Relaxed surfaces of ZnBiF7 (Imma)

Miller indices refer to the conventional cell with roughly a = 7.3 Å, b = 11.6 Å, c = 6.8 Å. A slab's termination, or an adsorbate's site, needn't be the most stable one. Unless it was free, the lattice is the bulk crystal's, which may come from another functional.

A (101) slab (12 Bi, 84 F and 12 Zn atoms), relaxed in r2SCAN+rVV10 with the first 38 atoms held:
108
Lattice="7.6009 0 0 2.4355 15.0053 0 0 0 29.1717" pbc="T T F"
Zn 3.8 0 12.134
Zn 5.018 7.503 12.134
F 2.702 1.291 12.976
F 3.919 8.794 12.976
F 5.233 3.236 13.151
F 1.594 6.607 13.151
F 6.451 10.739 13.151
F 2.812 14.109 13.151
F 5.352 0.429 13.465
F 4.346 6.04 13.465
F 6.57 7.932 13.465
F 5.564 13.542 13.465
F 7.727 2.066 13.786
F 2.35 3.958 13.786
F 8.945 9.568 13.786
F 3.568 11.461 13.786
Zn 2.056 2.05 14.586
Bi 5.857 2.05 14.586
Bi 2.665 5.802 14.586
Zn 3.274 9.553 14.586
Bi 7.074 9.553 14.586
Bi 3.883 13.304 14.586
F 1.762 0.143 15.385
F 3.986 2.035 15.385
F 2.98 7.645 15.385
F 5.204 9.538 15.385
F 6.361 3.671 15.706
F 0.984 5.563 15.706
F 7.579 11.174 15.706
F 2.202 13.066 15.706
F 6.48 0.864 16.021
F 3.736 4.997 16.021
F 7.697 8.367 16.021
F 4.954 12.499 16.021
F 1.411 2.809 16.196
F 2.628 10.312 16.196
Zn 7.913 4.101 17.038
Zn 9.13 11.603 17.038
F 6.77 1.144 7.635
F 8.356 12.364 8.02
F 8.515 8.971 8.066
F 2.224 4.179 8.173
F 3.427 13.926 8.185
F 5.726 8.843 8.333
F 7.013 3.509 8.421
F 2.593 6.909 8.512
Zn 9.089 10.726 8.509
F 4.353 2.769 8.576
F 7.356 6.65 8.564
F 4.862 0.044 8.836
F 3.33 11.147 8.825
F 4.937 5.416 8.956
F 5.763 12.559 8.983
Bi 5.943 1.844 9.297
Zn 7.656 13.31 9.525
Bi 2.99 5.306 9.586
Bi 7.142 8.398 9.615
Zn 6.846 4.981 9.667
Bi 3.939 12.941 9.788
F 7.694 10.431 9.911
F 7.315 0.811 10.303
F 1.1 5.256 10.438
F 9.583 12.915 10.373
F 6.262 3.41 10.722
F 8.688 8.11 10.786
F 4.609 14.569 10.77
F 6.378 6.665 10.871
F 4.722 1.362 10.951
F 3.477 4.001 10.969
F 3.582 6.738 10.971
F 5.769 9.049 10.986
F 4.379 11.808 11.32
F 7.092 13.502 11.304
F 8.274 13.106 17.868
F 3.386 14.801 17.852
F 7.161 2.554 18.186
F 1.748 4.866 18.201
F 1.853 7.602 18.202
F 8.209 10.241 18.221
F 6.552 4.938 18.301
F 4.243 3.493 18.386
F 3.156 12.04 18.402
F 6.668 8.193 18.45
F 4.23 6.347 18.734
F 5.783 13.694 18.798
F 5.616 10.793 18.869
F 5.237 1.172 19.261
Bi 3.826 13.668 19.383
Zn 6.085 6.622 19.504
Bi 5.789 3.205 19.557
Bi 2.34 6.297 19.585
Zn 7.71 13.299 19.646
Bi 6.988 9.759 19.875
F 7.994 6.187 20.215
F 9.603 14.049 20.189
F 2 0.456 20.347
F 8.069 11.56 20.336
F 5.575 4.953 20.608
F 8.578 8.834 20.596
Zn 3.842 0.877 20.662
F 2.737 4.694 20.66
F 7.205 2.76 20.839
F 5.918 8.094 20.751
F 3.106 7.424 20.999
F 4.339 12.683 20.987
F 4.416 2.632 21.106
F 7.01 14.245 21.152
F 6.161 10.459 21.536

A (001) slab (8 Bi, 56 F and 8 Zn atoms), relaxed in r2SCAN+rVV10:
72
Lattice="7.2824 0 0 0 11.5783 0 0 0 28.2918" pbc="T T F"
F 3.522 5.927 7.238
F 3.522 11.44 7.238
F 7.047 2.895 7.259
Zn 1.103 2.895 8.357
F 5.083 1.478 9
F 5.083 4.311 9
F 2.204 1.519 9.092
F 2.204 4.27 9.092
Bi 3.727 0.067 9.177
Bi 3.727 5.722 9.177
F 5.114 7.213 9.316
F 5.114 10.154 9.316
F 2.274 7.146 9.382
F 2.274 10.221 9.382
F 0.066 8.684 10.247
F 0.04 0.371 10.536
F 0.04 5.418 10.536
Zn 1.891 8.684 10.747
Zn 5.514 8.684 10.73
F 3.662 0.263 11.134
F 3.662 5.526 11.134
F 3.702 8.684 11.285
F 1.466 7.226 12.213
F 5.906 7.222 12.192
F 1.466 10.141 12.213
F 5.906 10.145 12.192
Bi 0.046 5.8 12.469
Bi 0.046 11.567 12.469
F 1.461 1.433 12.706
F 5.902 1.419 12.72
F 1.461 4.356 12.706
F 5.902 4.37 12.72
F 3.683 2.895 13.624
F 3.686 6.135 13.889
F 3.686 11.233 13.889
Zn 1.863 2.895 14.15
Zn 5.504 2.895 14.142
F 0.045 6.135 14.403
F 0.045 11.233 14.403
F 0.042 2.895 14.668
F 2.261 1.419 15.572
F 5.102 1.433 15.585
F 2.261 4.37 15.572
F 5.102 4.356 15.585
Bi 3.687 5.8 15.823
Bi 3.687 11.567 15.823
F 2.265 7.222 16.1
F 5.107 7.226 16.079
F 2.265 10.145 16.1
F 5.107 10.141 16.079
F 0.061 8.684 17.007
F 0.021 0.263 17.158
F 0.021 5.526 17.158
Zn 5.533 8.684 17.545
Zn 1.873 8.684 17.562
F 3.681 0.371 17.756
F 3.681 5.418 17.756
F 3.707 8.684 18.045
F 5.915 7.146 18.909
F 5.915 10.221 18.909
F 1.473 7.213 18.976
F 1.473 10.154 18.976
Bi 0.085 0.067 19.115
Bi 0.085 5.722 19.115
F 5.845 1.519 19.199
F 5.845 4.27 19.199
F 1.442 1.478 19.292
F 1.442 4.311 19.292
Zn 4.744 2.895 19.935
F 3.406 2.895 21.033
F 7.163 5.927 21.054
F 7.163 11.44 21.054

A (001) slab (12 Bi, 84 F and 12 Zn atoms), relaxed in r2SCAN+rVV10 with the first 34 atoms held:
108
Lattice="7.2824 0 0 0 11.5783 0 0 0 34.9251" pbc="T T F"
F 0 6.083 14.428
F 0 11.284 14.428
F 0 2.895 14.665
F 2.215 1.435 15.587
F 5.067 1.435 15.587
F 2.215 4.355 15.587
F 5.067 4.355 15.587
Bi 3.641 0 15.804
Bi 3.641 5.789 15.804
F 2.215 7.224 16.021
F 5.067 7.224 16.021
F 2.215 10.144 16.021
F 5.067 10.144 16.021
F 0 8.684 16.943
F 0 0.294 17.18
F 0 5.495 17.18
Zn 1.821 8.684 17.463
Zn 5.462 8.684 17.463
F 3.641 0.294 17.745
F 3.641 5.495 17.745
F 3.641 8.684 17.982
F 1.426 7.224 18.904
F 5.857 7.224 18.904
F 1.426 10.144 18.904
F 5.857 10.144 18.904
Bi 0 0 19.121
Bi 0 5.789 19.121
F 1.426 1.435 19.338
F 5.857 1.435 19.338
F 1.426 4.355 19.338
F 5.857 4.355 19.338
F 3.641 2.895 20.26
F 3.641 6.083 20.497
F 3.641 11.284 20.497
F 7.009 2.895 7.257
F 3.488 5.959 7.255
F 3.488 11.408 7.255
Zn 1.069 2.895 8.35
F 5.044 1.469 9.002
F 5.044 4.32 9.002
F 2.166 1.514 9.082
F 2.166 4.276 9.082
Bi 3.687 0.06 9.191
Bi 3.687 5.729 9.191
F 2.235 7.152 9.413
F 5.074 7.218 9.353
F 5.074 10.149 9.353
F 2.235 10.215 9.413
F 0.024 8.684 10.29
F 0.002 0.348 10.547
F 0.002 5.441 10.547
Zn 1.85 8.684 10.786
Zn 5.471 8.684 10.771
F 3.617 0.277 11.146
F 3.617 5.512 11.146
F 3.659 8.684 11.329
F 5.865 7.22 12.233
F 5.865 10.147 12.233
F 1.422 7.226 12.254
F 1.422 10.141 12.254
Bi 0.004 5.794 12.486
Bi 0.004 11.574 12.486
F 1.422 1.44 12.702
F 5.861 1.429 12.711
F 1.422 4.35 12.702
F 5.861 4.36 12.711
F 3.64 2.895 13.629
F 3.641 6.084 13.864
F 3.641 11.284 13.864
Zn 5.461 2.895 14.146
Zn 1.821 2.895 14.15
Zn 1.82 2.895 20.779
Zn 5.462 2.895 20.775
F -0.001 6.084 21.061
F -0.001 11.284 21.061
F 7.281 2.895 21.297
F 2.22 1.429 22.214
F 5.063 1.44 22.223
F 5.063 4.35 22.223
F 2.22 4.36 22.214
Bi 3.645 5.794 22.439
Bi 3.645 11.574 22.439
F 2.224 7.22 22.692
F 5.063 7.226 22.671
F 2.224 10.147 22.692
F 5.063 10.141 22.671
F 0.018 8.684 23.596
F 7.258 0.277 23.779
F 7.258 5.512 23.779
Zn 5.492 8.684 24.139
Zn 1.83 8.684 24.154
F 3.643 0.348 24.378
F 3.643 5.441 24.378
F 3.666 8.684 24.635
F 5.876 7.152 25.512
F 5.876 10.215 25.512
F 1.433 7.218 25.572
F 1.433 10.149 25.572
Bi 0.046 0.06 25.734
Bi 0.046 5.729 25.734
F 5.807 1.514 25.843
F 5.807 4.276 25.843
F 1.403 1.469 25.923
F 1.403 4.32 25.923
Zn 4.711 2.895 26.575
F 3.368 2.895 27.668
F 7.129 5.959 27.67
F 7.129 11.408 27.67
